Rh14SiGe (Fmm2)

This crystal was built from Co7Ge (Pmm2; itself a constructed crystal) by replacing Co by Rh, then replacing 50% of the Ge by Si in an ordered pattern.

How was it computed?
We optimised the atoms and lattice with plane-wave r2SCAN in VASP, keeping the symmetry. For comparison we relaxed it with the machine-learned potential MACE-MPA-0.

Computing times, on virtual CPUs of a shared Intel Xeon server
Method | k-points | One run
r2SCAN (VASP) | 5×5×5 | not given
r2SCAN (GPAW) | 5×5×5 | 23 min on 8 CPUs
r2SCAN+rVV10 (VASP) | 5×5×5 | not given
TM (VASP) | 5×5×5 | not given
MACE-MPA-0 | n/a | under 1 s on 1 CPU
One run is the wall time to compute the 16-atom cell from scratch, at fixed geometry with those k-points, plus any analysis of its bands, orbitals and charges, which differs between methods.

The density of states is a broadened average over interpolated bands, and can be 20% or more from the value at the Fermi level itself. The k-mesh alone can make changes of about 3% in the density of states, so its trend here is hardly resolved.

Where are the atoms?
Orthorhombic, Fmm2 (No. 42), with a = 8.715 Å, b = 10.814 Å, c = 9.311 Å
Rh 8b (1/4, 1/4, 0.497), 8d (0.246, 0, 0.500), 8c (0, 0.2535, 0.165), 16e (0.251, 0.1254, 0.250), 8c (0, 0.3757, 0.417), 8c (0, 0.1257, 0.419)
Si 4a (0, 0, 0.668)
Ge 4a (0, 0, 0.168)

What does the calculation predict?
Property | r2SCAN | MACE-MPA-0
Formation energy (eV/atom) | −0.119 | −0.123
Volume per atom (Å³) | 13.71 | 13.98
Bulk modulus (GPa) | n/a | 268
Density of states within 0.4 eV of E_F (states/eV per atom) | 1.24 | n/a

It has no band gap in r2SCAN, and the states at the Fermi level are mainly Rh d.

What is known of its stability?
At 0 K, MACE-MPA-0 finds no imaginary vibration at the zone centre.